Relaxed structures from a DFT study of the Si-terminated fluorite CoSi2(111) / 7 atomic planes of N-terminated rock-salt TaN(111) / Si-terminated fluorite CoSi2(111) junction

They can include metastable forms and reference structures, such as a clean host or a free molecule. Learned potentials proposed many of the starting structures, and made any amorphous part.

The stack (Co72N52Si144Ta39), relaxed in r2SCAN under constraints:
307
Lattice="11.2537 0 0 -5.6269 9.746 0 0 0 46" pbc="T T F"
Si 1.876 1.083 6.5
Si 5.627 1.083 6.5
Si 9.378 1.083 6.5
Si 0 4.332 6.5
Si 3.751 4.332 6.5
Si 7.502 4.332 6.5
Si -1.876 7.58 6.5
Si 1.876 7.58 6.5
Si 5.627 7.58 6.5
Co 0 0 7.272
Co 3.751 0 7.272
Co 7.502 0 7.272
Co -1.876 3.249 7.272
Co 1.876 3.249 7.272
Co 5.627 3.249 7.272
Co -3.751 6.497 7.272
Co 0 6.497 7.272
Co 3.751 6.497 7.272
Si 0 2.166 8.043
Si 3.751 2.166 8.043
Si 7.502 2.166 8.043
Si -1.876 5.414 8.043
Si 1.876 5.414 8.043
Si 5.627 5.414 8.043
Si -3.751 8.663 8.043
Si 0 8.663 8.043
Si 3.751 8.663 8.043
Si 0 0 9.574
Si 3.751 0 9.574
Si 7.502 0 9.574
Si -1.876 3.249 9.574
Si 1.876 3.249 9.574
Si 5.627 3.249 9.574
Si -3.751 6.497 9.574
Si 0 6.497 9.574
Si 3.751 6.497 9.574
Co 0 2.166 10.345
Co 3.751 2.166 10.345
Co 7.502 2.166 10.345
Co -1.876 5.414 10.345
Co 1.876 5.414 10.345
Co 5.627 5.414 10.345
Co -3.751 8.663 10.345
Co 0 8.663 10.345
Co 3.751 8.663 10.345
Si 1.876 1.083 11.117
Si 5.627 1.083 11.117
Si 9.378 1.083 11.117
Si 0 4.332 11.117
Si 3.751 4.332 11.117
Si 7.502 4.332 11.117
Si -1.876 7.58 11.117
Si 1.876 7.58 11.117
Si 5.627 7.58 11.117
Si 0.032 2.223 12.614
Si 3.753 2.179 12.632
Si 7.442 2.181 12.615
Si -1.868 5.412 12.648
Si 1.899 5.405 12.642
Si 5.605 5.406 12.646
Si -3.732 8.641 12.637
Si -0.022 8.644 12.64
Si 3.742 8.624 12.605
Co 9.369 1.11 13.316
Co 1.898 1.103 13.413
Co 7.478 4.311 13.448
Co 5.569 1.08 13.484
Co 3.75 4.307 13.499
Co 0.043 4.365 13.484
Co -1.867 7.571 13.495
Co 1.885 7.56 13.469
Co 5.599 7.571 13.496
Si 7.515 0.021 13.938
Si -0.01 0.051 13.901
Si -1.864 3.244 14.063
Si 7.502 6.471 14.144
Si 1.885 3.225 14.284
Si 5.621 3.247 14.284
Si 3.729 6.442 14.278
Si 0.005 6.518 14.276
Si -1.925 9.721 14.263
Si 9.36 1.019 15.565
Si 1.8 1.042 15.675
Si 5.483 1.116 15.747
Si 7.524 4.198 15.73
Si 5.592 7.3 15.75
Si 1.944 7.503 15.742
Si 3.75 4.251 15.793
Si 0.105 4.379 15.75
Si -1.861 7.574 15.798
Co 5.548 9.534 16.051
Co 1.816 9.735 16.111
Co -1.756 3.16 16.274
Co -3.661 6.345 16.38
Co 1.836 3.116 16.713
Co 5.661 3.204 16.723
Co 3.711 6.383 16.706
Co 0.072 6.647 16.667
Co -2.118 9.683 16.658
Si -0.077 1.808 17.041
Si 7.646 2.059 17.012
Si 3.643 8.706 17.043
Si -1.715 5.281 17.051
Si -4.044 8.447 17.087
Si -0.012 8.892 17.073
Si 3.707 2.07 17.326
Si 1.842 5.387 17.33
Si 5.839 5.335 17.369
N 4.527 5.872 18.548
N 3.03 0.83 18.607
N 4.818 2.826 18.617
N 1.981 3.994 18.568
N -1.266 4.576 18.649
N 1.085 6.499 18.648
N 8.023 2.109 18.738
N 0.32 9.498 18.739
N -0.21 1.383 18.763
N 7.089 5.241 18.797
N -4.737 8.254 18.753
N 3.379 8.891 18.784
N -1.943 7.377 18.965
Ta 1.506 2.2 19.492
Ta 6.614 3.35 19.478
Ta 3.002 6.961 19.624
Ta -0.19 7.745 19.678
Ta -3.022 8.901 19.742
Ta -1.428 2.814 19.836
Ta 7.572 0.361 19.945
Ta 3.753 4.335 19.873
Ta 0.477 4.802 19.868
Ta 5.094 9.339 19.928
Ta 4.676 1.065 19.979
Ta -2.495 5.66 19.991
Ta 5.957 6.582 19.992
N 3.207 2.499 20.922
N 1.25 0.252 21.044
N 9.3 1.013 21.037
N 6.397 1.886 21.055
N 8.291 3.818 21.102
N 5.545 4.61 21.06
N 2.243 5.446 21.094
N -3.539 7.142 21.148
N 4.411 7.598 21.145
N 1.617 8.229 21.084
N 0.46 3.021 21.15
N -0.603 6.185 21.17
N -1.337 8.961 21.156
Ta -1.064 4.258 22.145
Ta 3.039 0.733 22.19
Ta 0.366 9.724 22.184
Ta -0.225 1.283 22.288
Ta 4.997 2.915 22.346
Ta 7.176 5.258 22.334
Ta 4.095 5.773 22.292
Ta 3.371 8.985 22.33
Ta 2.176 3.682 22.43
Ta 6.304 8.137 22.355
Ta 8.056 2.161 22.494
Ta 1.107 6.639 22.527
Ta -1.915 7.31 22.528
N 1.575 1.887 23.53
N 0.648 4.817 23.52
N -0.174 8.05 23.549
N -3.258 8.829 23.497
N 7.593 0.147 23.632
N 4.655 0.989 23.58
N -1.24 2.664 23.603
N -2.278 5.468 23.595
N 5.808 6.329 23.606
N 2.93 7.143 23.63
N 6.675 3.519 23.69
N 4.079 4.23 23.746
N 5.096 9.45 23.679
Ta 6.392 1.555 24.722
Ta 3.428 2.414 24.706
Ta -3.658 6.985 24.71
Ta 9.256 0.931 24.797
Ta 8.569 3.762 24.793
Ta 2.522 5.218 24.794
Ta -0.523 6.153 24.799
Ta 4.693 7.697 24.843
Ta -1.544 8.878 24.922
Ta 1.224 0.287 24.985
Ta 0.4 3.338 24.988
Ta 1.438 8.175 24.969
Ta 5.673 4.49 25.352
N 2.948 0.63 25.702
N -0.186 1.539 25.907
N 0.186 9.52 25.933
N 5.09 2.696 26.009
N -0.999 4.377 25.951
N 4.308 5.919 25.957
N 6.359 8.317 25.984
N 3.265 8.854 25.958
N 7.943 2.15 26.114
N 2.197 3.404 26.058
N 7.487 5.208 26.053
N 1.189 6.441 26.059
N -1.976 7.166 26.079
Si -2.509 5.848 27.288
Si 6.923 2.596 27.548
Si -0.401 2.156 27.582
Si -0.428 9.328 27.577
Si 2.767 2.717 27.682
Si 4.682 5.908 27.701
Si -4.486 8.919 27.695
Si 3.197 8.993 27.722
Si 1.174 5.896 27.75
Co -0.784 4.503 27.947
Co 4.895 1.79 28.016
Co 6.725 4.782 27.957
Co -2.319 8.017 27.994
Co 8.783 1.547 28.252
Co 1.17 8.074 28.499
Co 2.913 4.777 28.621
Co 1.279 1.304 28.682
Co 5 7.922 28.713
Si 3.246 0.396 28.81
Si 6.991 6.868 28.879
Si 6.826 0.57 29.023
Si 8.586 3.743 29.01
Si 4.903 3.801 28.983
Si -0.7 6.833 29.001
Si 1.023 3.615 29.12
Si 10.51 0.374 29.177
Si 2.997 6.964 29.171
Si 4.83 1.636 30.438
Si 6.688 4.845 30.449
Si -2.614 8.087 30.414
Si -0.833 4.807 30.497
Si 8.589 1.618 30.572
Si 1.044 8.117 30.707
Si 0.985 1.652 30.823
Si 2.885 4.891 30.804
Si 4.746 8.144 30.863
Co 2.918 0.526 31.1
Co 6.701 7.039 31.141
Co 6.653 0.574 31.292
Co 4.811 3.788 31.259
Co 8.522 3.803 31.279
Co -0.841 6.98 31.279
Co 10.396 0.553 31.436
Co 1.005 3.803 31.385
Co 2.901 7.043 31.431
Si -0.886 2.74 32.15
Si 2.947 2.674 32.122
Si 6.671 2.717 32.121
Si 4.844 5.933 32.136
Si -2.73 5.956 32.115
Si -4.533 9.177 32.126
Si -0.868 9.199 32.086
Si 1.007 5.954 32.165
Si 2.866 9.233 32.159
Si 2.912 0.531 33.648
Si 6.663 0.531 33.648
Si 10.415 0.531 33.648
Si 1.036 3.78 33.648
Si 4.788 3.78 33.648
Si 8.539 3.78 33.648
Si -0.839 7.028 33.648
Si 2.912 7.028 33.648
Si 6.663 7.028 33.648
Co -0.839 2.697 34.419
Co 2.912 2.697 34.419
Co 6.663 2.697 34.419
Co -2.715 5.946 34.419
Co 1.036 5.946 34.419
Co 4.788 5.946 34.419
Co -4.59 9.194 34.419
Co -0.839 9.194 34.419
Co 2.912 9.194 34.419
Si 1.036 1.614 35.191
Si 4.788 1.614 35.191
Si 8.539 1.614 35.191
Si -0.839 4.863 35.191
Si 2.912 4.863 35.191
Si 6.663 4.863 35.191
Si -2.715 8.111 35.191
Si 1.036 8.111 35.191
Si 4.788 8.111 35.191
Si -0.839 2.697 36.721
Si 2.912 2.697 36.721
Si 6.663 2.697 36.721
Si -2.715 5.946 36.721
Si 1.036 5.946 36.721
Si 4.788 5.946 36.721
Si -4.59 9.194 36.721
Si -0.839 9.194 36.721
Si 2.912 9.194 36.721
Co 1.036 1.614 37.493
Co 4.788 1.614 37.493
Co 8.539 1.614 37.493
Co -0.839 4.863 37.493
Co 2.912 4.863 37.493
Co 6.663 4.863 37.493
Co -2.715 8.111 37.493
Co 1.036 8.111 37.493
Co 4.788 8.111 37.493
Si 2.912 0.531 38.265
Si 6.663 0.531 38.265
Si 10.415 0.531 38.265
Si 1.036 3.78 38.265
Si 4.788 3.78 38.265
Si 8.539 3.78 38.265
Si -0.839 7.028 38.265
Si 2.912 7.028 38.265
Si 6.663 7.028 38.265

The stack (Co72N52Si144Ta39), relaxed in r2SCAN under constraints:
307
Lattice="11.2537 0 0 -5.6269 9.746 0 0 0 46" pbc="T T F"
Si 1.876 1.083 6.5
Si 5.627 1.083 6.5
Si 9.378 1.083 6.5
Si 0 4.332 6.5
Si 3.751 4.332 6.5
Si 7.502 4.332 6.5
Si -1.876 7.58 6.5
Si 1.876 7.58 6.5
Si 5.627 7.58 6.5
Co 0 0 7.272
Co 3.751 0 7.272
Co 7.502 0 7.272
Co -1.876 3.249 7.272
Co 1.876 3.249 7.272
Co 5.627 3.249 7.272
Co -3.751 6.497 7.272
Co 0 6.497 7.272
Co 3.751 6.497 7.272
Si 0 2.166 8.043
Si 3.751 2.166 8.043
Si 7.502 2.166 8.043
Si -1.876 5.414 8.043
Si 1.876 5.414 8.043
Si 5.627 5.414 8.043
Si -3.751 8.663 8.043
Si 0 8.663 8.043
Si 3.751 8.663 8.043
Si 0 0 9.574
Si 3.751 0 9.574
Si 7.502 0 9.574
Si -1.876 3.249 9.574
Si 1.876 3.249 9.574
Si 5.627 3.249 9.574
Si -3.751 6.497 9.574
Si 0 6.497 9.574
Si 3.751 6.497 9.574
Co 0 2.166 10.345
Co 3.751 2.166 10.345
Co 7.502 2.166 10.345
Co -1.876 5.414 10.345
Co 1.876 5.414 10.345
Co 5.627 5.414 10.345
Co -3.751 8.663 10.345
Co 0 8.663 10.345
Co 3.751 8.663 10.345
Si 1.876 1.083 11.117
Si 5.627 1.083 11.117
Si 9.378 1.083 11.117
Si 0 4.332 11.117
Si 3.751 4.332 11.117
Si 7.502 4.332 11.117
Si -1.876 7.58 11.117
Si 1.876 7.58 11.117
Si 5.627 7.58 11.117
Si 7.541 2.122 12.614
Si -0.024 2.15 12.641
Si 3.722 2.191 12.647
Si -1.833 5.384 12.605
Si 5.575 5.423 12.637
Si -3.81 8.673 12.63
Si 0.027 8.661 12.604
Si 3.761 8.651 12.644
Si 1.908 5.407 12.681
Co 7.528 4.307 13.33
Co -1.873 7.581 13.339
Co 5.655 1.061 13.394
Co 1.843 1.082 13.451
Co 9.382 1.059 13.482
Co 0.005 4.289 13.476
Co 1.879 7.627 13.503
Co 5.581 7.557 13.605
Co 3.752 4.34 13.682
Si -3.714 6.464 13.914
Si 5.685 3.213 13.959
Si -0.011 6.494 14.034
Si -1.865 9.74 14.002
Si 9.323 3.24 14.207
Si 7.488 0.049 14.272
Si 11.238 0.01 14.278
Si 1.841 3.224 14.318
Si 3.649 6.518 14.364
Si 7.426 4.473 15.587
Si -1.917 7.641 15.586
Si 1.85 1.038 15.704
Si 9.315 1.105 15.735
Si 5.674 1.249 15.666
Si -0.154 4.294 15.733
Si 1.751 7.765 15.789
Si 5.313 7.709 15.867
Si 3.422 4.47 15.975
Co 5.394 3.572 16.106
Co 7.318 6.662 16.073
Co 3.814 0.077 16.208
Co -0.11 6.513 16.243
Co 9.125 3.304 16.569
Co -0.019 0.077 16.715
Co 1.798 3.051 16.738
Co 3.358 6.585 16.837
Co 7.47 0.386 16.867
Si -2.127 5.625 17.046
Si -3.59 8.647 17.018
Si 3.972 2.151 17.148
Si -0.256 2.264 17.114
Si 5.537 5.671 17.122
Si -0.108 8.634 17.112
Si 1.45 5.27 17.233
Si 7.03 2.766 17.268
Si 3.541 8.761 17.485
N -1.221 2.728 18.573
N 4.797 9.399 18.64
N 1.757 2.328 18.704
N 3.017 7.5 18.748
N 4.533 1.486 18.805
N -2.207 5.779 18.809
N 5.954 6.308 18.767
N -0.17 8.157 18.834
N -3.213 8.777 18.817
Ta 1.04 0.492 18.949
N 7.665 0.556 18.851
N 6.865 3.434 18.927
N 0.876 5.156 18.915
N 3.841 4.29 19.127
Ta 8.724 3.91 19.734
Ta 2.695 5.758 19.737
Ta 6.357 1.663 19.913
Ta 9.43 1.123 19.989
Ta 0.365 3.319 20.039
Ta -0.492 6.335 20.03
Ta -3.682 6.996 19.955
Ta 4.808 7.667 20.01
Ta 1.51 8.656 20.043
Ta -1.439 9.404 19.983
Ta 3.265 2.61 20.054
Ta 5.523 4.804 20.154
N 0.239 1.176 20.662
N 7.452 5.227 21.142
N 1.382 6.739 21.139
N 8.007 2.371 21.228
N -1.144 4.62 21.191
N -1.883 7.557 21.218
N 3.439 8.982 21.203
N 5.729 0.164 21.332
N 2.95 0.919 21.31
N 2.085 3.92 21.298
N 4.086 6.051 21.338
N -4.764 8.351 21.26
N 5.104 3.038 21.359
Ta 7.632 0.508 22.282
Ta 1.423 2.047 22.339
Ta -1.322 2.735 22.301
Ta 0.655 5.066 22.35
Ta 5.964 6.534 22.317
Ta 5.159 9.72 22.284
Ta 0.01 8.012 22.399
Ta -3.088 8.934 22.49
Ta 6.836 3.753 22.597
Ta -2.37 5.919 22.636
Ta 2.807 7.318 22.645
Ta 3.814 4.302 22.696
Ta 4.596 1.443 22.754
N 9.395 1.153 23.604
N 8.72 4.025 23.585
N 4.665 7.898 23.622
N 1.125 0.31 23.7
N 6.502 1.85 23.676
N 0.307 3.328 23.741
N 2.307 5.418 23.743
N -0.482 6.375 23.728
N -1.236 9.303 23.734
N 3.071 2.634 23.833
N -3.803 7.11 23.802
N 1.429 8.795 23.789
N 5.461 4.969 23.866
Ta 3.262 9.205 24.831
Ta 2.883 0.759 24.888
Ta 8.128 2.486 24.923
Ta -1.012 4.672 24.942
Ta -1.936 7.613 24.883
Ta 5.078 3.058 24.97
Ta 7.283 5.157 25.009
Ta 4 6.246 24.959
Ta 1.301 6.94 24.974
Ta 0.065 1.59 25.096
Ta 6.17 8.145 25.164
Ta 5.758 0.265 25.255
Ta 2.257 4.011 25.346
N 5.015 9.645 25.797
N 7.635 0.76 25.999
N -3.328 8.802 26.049
N -1.321 2.78 26.062
N 0.722 5.187 26.097
N -2.266 5.815 26.135
N -0.199 8.128 26.073
N 1.713 2.056 26.187
N 5.766 6.489 26.21
N 2.924 7.666 26.163
N 4.347 1.473 26.312
N 6.892 3.366 26.283
N 4.02 4.509 26.258
Si 7.164 1.788 27.513
Si 5.172 5.294 27.498
Si 3.172 2.065 27.565
Si -4.008 8.743 27.713
Si -0.858 2.22 27.758
Si 1.147 5.318 27.826
Si -0.355 8.383 27.812
Si 3.21 8.395 27.798
Si -2.351 5.415 27.86
Co 1.212 1.198 28.136
Co 3.184 4.213 28.121
Co 5.371 7.491 28.096
Co 5.158 0.958 28.17
Co 6.93 4.165 28.221
Co -2.36 7.566 28.649
Co 8.854 0.849 28.666
Co -0.632 4.23 28.755
Co 1.439 7.379 28.798
Si 3.422 6.33 29.004
Si 5.19 9.602 28.952
Si 3.21 0.06 29.121
Si 5.05 3.142 29.092
Si 1.348 3.228 29.099
Si 7.013 6.342 29.135
Si 8.694 3.1 29.221
Si 1.271 9.626 29.208
Si -0.552 6.409 29.299
Si 5.075 7.534 30.538
Si 1.236 1.074 30.552
Si 5.025 1.054 30.601
Si 3.141 4.278 30.557
Si 6.856 4.278 30.614
Si -2.509 7.556 30.841
Si 8.687 1.088 30.857
Si -0.674 4.335 30.931
Si 1.188 7.583 30.948
Co 3.143 6.474 31.264
Co 4.985 9.704 31.258
Co 3.093 0.028 31.382
Co 1.251 3.228 31.368
Co 4.971 3.216 31.378
Co 6.852 6.447 31.412
Co 8.706 3.235 31.489
Co 1.207 9.743 31.493
Co -0.651 6.487 31.551
Si -0.618 2.108 32.224
Si 3.11 2.16 32.226
Si 6.821 2.168 32.246
Si 1.292 5.376 32.241
Si 4.969 5.382 32.21
Si 3.147 8.626 32.227
Si -4.416 8.651 32.202
Si -2.557 5.391 32.265
Si -0.685 8.688 32.258
Si 1.229 3.222 33.749
Si 4.98 3.222 33.749
Si 8.732 3.222 33.749
Si -0.646 6.471 33.749
Si 3.105 6.471 33.749
Si 6.856 6.471 33.749
Si -2.522 9.719 33.749
Si 1.229 9.719 33.749
Si 4.98 9.719 33.749
Co -0.646 2.139 34.521
Co 3.105 2.139 34.521
Co 6.856 2.139 34.521
Co -2.522 5.388 34.521
Co 1.229 5.388 34.521
Co 4.98 5.388 34.521
Co -4.398 8.636 34.521
Co -0.646 8.636 34.521
Co 3.105 8.636 34.521
Si 1.229 1.056 35.293
Si 4.98 1.056 35.293
Si 8.732 1.056 35.293
Si -0.646 4.305 35.293
Si 3.105 4.305 35.293
Si 6.856 4.305 35.293
Si -2.522 7.554 35.293
Si 1.229 7.554 35.293
Si 4.98 7.554 35.293
Si -0.646 2.139 36.823
Si 3.105 2.139 36.823
Si 6.856 2.139 36.823
Si -2.522 5.388 36.823
Si 1.229 5.388 36.823
Si 4.98 5.388 36.823
Si -4.398 8.636 36.823
Si -0.646 8.636 36.823
Si 3.105 8.636 36.823
Co 1.229 1.056 37.595
Co 4.98 1.056 37.595
Co 8.732 1.056 37.595
Co -0.646 4.305 37.595
Co 3.105 4.305 37.595
Co 6.856 4.305 37.595
Co -2.522 7.554 37.595
Co 1.229 7.554 37.595
Co 4.98 7.554 37.595
Si 1.229 3.222 38.367
Si 4.98 3.222 38.367
Si 8.732 3.222 38.367
Si -0.646 6.471 38.367
Si 3.105 6.471 38.367
Si 6.856 6.471 38.367
Si -2.522 9.719 38.367
Si 1.229 9.719 38.367
Si 4.98 9.719 38.367

The stack (Co72N52Si144Ta39), relaxed in r2SCAN under constraints:
307
Lattice="11.2537 0 0 -5.6269 9.746 0 0 0 46" pbc="T T F"
Si 1.876 1.083 6.5
Si 5.627 1.083 6.5
Si 9.378 1.083 6.5
Si 0 4.332 6.5
Si 3.751 4.332 6.5
Si 7.502 4.332 6.5
Si -1.876 7.58 6.5
Si 1.876 7.58 6.5
Si 5.627 7.58 6.5
Co 0 0 7.272
Co 3.751 0 7.272
Co 7.502 0 7.272
Co -1.876 3.249 7.272
Co 1.876 3.249 7.272
Co 5.627 3.249 7.272
Co -3.751 6.497 7.272
Co 0 6.497 7.272
Co 3.751 6.497 7.272
Si 0 2.166 8.043
Si 3.751 2.166 8.043
Si 7.502 2.166 8.043
Si -1.876 5.414 8.043
Si 1.876 5.414 8.043
Si 5.627 5.414 8.043
Si -3.751 8.663 8.043
Si 0 8.663 8.043
Si 3.751 8.663 8.043
Si 0 0 9.574
Si 3.751 0 9.574
Si 7.502 0 9.574
Si -1.876 3.249 9.574
Si 1.876 3.249 9.574
Si 5.627 3.249 9.574
Si -3.751 6.497 9.574
Si 0 6.497 9.574
Si 3.751 6.497 9.574
Co 0 2.166 10.345
Co 3.751 2.166 10.345
Co 7.502 2.166 10.345
Co -1.876 5.414 10.345
Co 1.876 5.414 10.345
Co 5.627 5.414 10.345
Co -3.751 8.663 10.345
Co 0 8.663 10.345
Co 3.751 8.663 10.345
Si 1.876 1.083 11.117
Si 5.627 1.083 11.117
Si 9.378 1.083 11.117
Si 0 4.332 11.117
Si 3.751 4.332 11.117
Si 7.502 4.332 11.117
Si -1.876 7.58 11.117
Si 1.876 7.58 11.117
Si 5.627 7.58 11.117
Si 0.047 2.208 12.615
Si 3.764 2.157 12.646
Si 7.453 2.179 12.611
Si 1.887 5.385 12.635
Si 5.603 5.391 12.638
Si -1.879 5.452 12.646
Si 3.777 8.601 12.608
Si -3.742 8.663 12.649
Si -0.038 8.658 12.64
Co 9.399 1.075 13.307
Co 1.872 7.537 13.397
Co 5.637 7.527 13.446
Co 1.88 1.111 13.458
Co 3.742 4.308 13.487
Co 7.476 4.329 13.451
Co 0.024 4.376 13.509
Co -1.883 7.6 13.521
Co 5.614 1.082 13.564
Si 9.378 3.222 13.931
Si 1.93 9.711 13.889
Si 5.619 9.734 14.027
Si 3.724 6.479 14.227
Si 3.693 0.009 14.285
Si 1.877 3.25 14.288
Si 5.609 3.282 14.278
Si -3.737 6.489 14.253
Si -0.004 6.557 14.267
Si 9.336 1.112 15.553
Si 1.758 1.129 15.735
Si 7.46 4.318 15.715
Si 5.593 7.48 15.696
Si 1.886 7.647 15.663
Si 5.396 1.25 15.806
Si 3.719 4.344 15.775
Si 0.118 4.471 15.77
Si -1.895 7.63 15.825
Co 7.351 0.158 16.037
Co -1.81 3.301 16.105
Co 5.49 9.692 16.224
Co -3.678 6.388 16.609
Co 3.673 6.543 16.579
Co 3.505 0.036 16.65
Co 0.056 6.782 16.684
Co 1.836 3.249 16.751
Co 5.625 3.345 16.755
Si -0.138 2.071 17.019
Si 7.65 2.194 16.99
Si 3.487 8.864 17.025
Si -1.692 5.334 17.069
Si -4.03 8.57 17.062
Si -0.023 9.034 17.118
Si 1.851 5.525 17.303
Si 5.629 5.507 17.253
Si 3.652 2.156 17.376
N 4.404 6.042 18.509
N 4.744 2.968 18.633
N 1.981 4.13 18.595
N 7.119 5.558 18.641
N 1.154 6.61 18.645
N 3.007 0.951 18.726
N -0.254 1.6 18.741
N 8.021 2.275 18.733
N -1.246 4.76 18.706
N -4.807 8.506 18.728
N 3.3 9.072 18.785
N 0.21 9.691 18.804
N -1.889 7.651 19.017
Ta 6.606 3.619 19.2
Ta 1.504 2.312 19.477
Ta -0.027 7.832 19.663
Ta -3.064 8.972 19.772
Ta 4.983 9.508 19.816
Ta -1.48 2.987 19.907
Ta 3.681 4.51 19.88
Ta 0.483 4.965 19.897
Ta 5.833 6.758 19.918
Ta 3.04 7.2 19.862
Ta 7.469 0.571 19.997
Ta -2.51 5.896 19.965
Ta 4.705 1.252 20.08
N 6.408 2.288 20.797
N 3.202 2.654 20.985
N 5.476 4.782 20.992
N 1.557 8.468 21.044
N 1.155 0.379 21.105
N 9.389 1.11 21.07
N 0.43 3.18 21.1
N 8.323 4.034 21.068
N -0.653 6.413 21.147
N -3.726 7.345 21.097
N 2.29 5.443 21.193
N 4.546 8.03 21.256
N -1.508 9.293 21.263
Ta -1.045 4.519 22.165
Ta 7.179 5.385 22.2
Ta 4.133 6.149 22.21
Ta 7.928 2.272 22.305
Ta 5.049 2.896 22.34
Ta 2.835 1.002 22.389
Ta -0.096 1.603 22.388
Ta 1.223 6.846 22.389
Ta 3.096 9.195 22.445
Ta 5.912 0.014 22.453
Ta 2.016 3.683 22.538
Ta -2.087 7.534 22.475
Ta 6.301 8.319 22.562
N -1.606 2.88 23.477
N 3.887 4.334 23.489
N 0.607 5.052 23.538
N 6.672 3.661 23.562
N -2.253 5.745 23.556
N 5.82 6.401 23.613
N -0.211 7.936 23.628
N 4.937 9.656 23.606
N 4.524 1.22 23.729
N 2.853 7.3 23.711
N -3.305 9.012 23.658
N 1.48 1.772 23.833
N 7.424 0.034 24.021
Ta 9.134 1.167 24.687
Ta 6.37 1.782 24.723
Ta -3.597 7.041 24.716
Ta 0.176 3.204 24.753
Ta 2.388 5.309 24.813
Ta 4.697 7.834 24.846
Ta 3.154 2.622 24.871
Ta 8.352 4.203 24.853
Ta -1.574 9.142 24.863
Ta -0.437 6.167 25.05
Ta 5.17 4.846 25.093
Ta 0.957 0.108 25.298
N -1.152 4.484 25.73
Ta 1.651 8.582 25.657
N 7.983 2.489 25.939
N 4.973 3 25.927
N 7.054 5.369 25.887
N 2.846 0.682 26.023
N -0.417 1.559 25.991
N -1.814 7.407 26.003
N 5.779 0.086 26.06
N 1.741 3.686 26.065
N 3.921 6.145 26.13
N 1.235 6.608 26.114
N 3.524 9.262 26.123
N 6.405 7.896 26.222
Si 10.271 0.332 27.331
Si 6.6 6.451 27.364
Si 2.715 6.682 27.466
Si 8.225 3.255 27.636
Si 4.796 3.28 27.679
Si 0.984 3.622 27.674
Si -1.395 6.887 27.699
Si 2.768 0.342 27.753
Si 6.221 0.277 27.787
Co 0.681 5.856 28.042
Co -4.851 8.945 28.021
Co 2.65 8.852 27.991
Co -0.924 2.428 28.095
Co 4.614 5.592 28.057
Co 2.753 2.519 28.481
Co -2.99 5.557 28.562
Co 6.52 2.293 28.744
Co -1.164 8.9 28.726
Si -1.03 4.572 28.85
Si 8.478 1.229 28.904
Si 0.838 1.341 29.003
Si 2.63 4.729 29.03
Si 4.551 7.831 28.954
Si 0.819 7.885 28.987
Si 6.347 4.545 29.126
Si -3.146 7.814 29.099
Si 4.507 1.358 29.229
Si -1.148 2.495 30.452
Si 0.661 5.771 30.456
Si 4.455 5.759 30.487
Si -4.969 9.006 30.478
Si 2.587 8.967 30.453
Si 2.546 2.536 30.693
Si -3.151 5.803 30.751
Si 6.229 2.566 30.878
Si -1.264 9.069 30.88
Co 8.168 1.429 31.152
Co -1.226 4.675 31.161
Co 0.663 7.947 31.243
Co 0.653 1.422 31.293
Co 2.519 4.75 31.29
Co 4.417 7.928 31.259
Co 6.255 4.72 31.407
Co -3.132 7.956 31.373
Co 4.388 1.469 31.464
Si 6.335 0.342 32.147
Si 10.02 0.354 32.099
Si 0.638 3.619 32.095
Si 8.198 3.591 32.123
Si -1.201 6.821 32.123
Si 2.538 6.885 32.116
Si 6.249 6.887 32.147
Si 2.48 0.369 32.164
Si 4.356 3.668 32.156
Si 0.651 1.44 33.647
Si 4.402 1.44 33.647
Si 8.154 1.44 33.647
Si -1.225 4.689 33.647
Si 2.527 4.689 33.647
Si 6.278 4.689 33.647
Si -3.1 7.938 33.647
Si 0.651 7.938 33.647
Si 4.402 7.938 33.647
Co 2.527 0.357 34.419
Co 6.278 0.357 34.419
Co 10.029 0.357 34.419
Co 0.651 3.606 34.419
Co 4.402 3.606 34.419
Co 8.154 3.606 34.419
Co -1.225 6.855 34.419
Co 2.527 6.855 34.419
Co 6.278 6.855 34.419
Si -1.225 2.523 35.19
Si 2.527 2.523 35.19
Si 6.278 2.523 35.19
Si -3.1 5.772 35.19
Si 0.651 5.772 35.19
Si 4.402 5.772 35.19
Si -4.976 9.021 35.19
Si -1.225 9.021 35.19
Si 2.527 9.021 35.19
Si 2.527 0.357 36.721
Si 6.278 0.357 36.721
Si 10.029 0.357 36.721
Si 0.651 3.606 36.721
Si 4.402 3.606 36.721
Si 8.154 3.606 36.721
Si -1.225 6.855 36.721
Si 2.527 6.855 36.721
Si 6.278 6.855 36.721
Co -1.225 2.523 37.492
Co 2.527 2.523 37.492
Co 6.278 2.523 37.492
Co -3.1 5.772 37.492
Co 0.651 5.772 37.492
Co 4.402 5.772 37.492
Co -4.976 9.021 37.492
Co -1.225 9.021 37.492
Co 2.527 9.021 37.492
Si 0.651 1.44 38.264
Si 4.402 1.44 38.264
Si 8.154 1.44 38.264
Si -1.225 4.689 38.264
Si 2.527 4.689 38.264
Si 6.278 4.689 38.264
Si -3.1 7.938 38.264
Si 0.651 7.938 38.264
Si 4.402 7.938 38.264
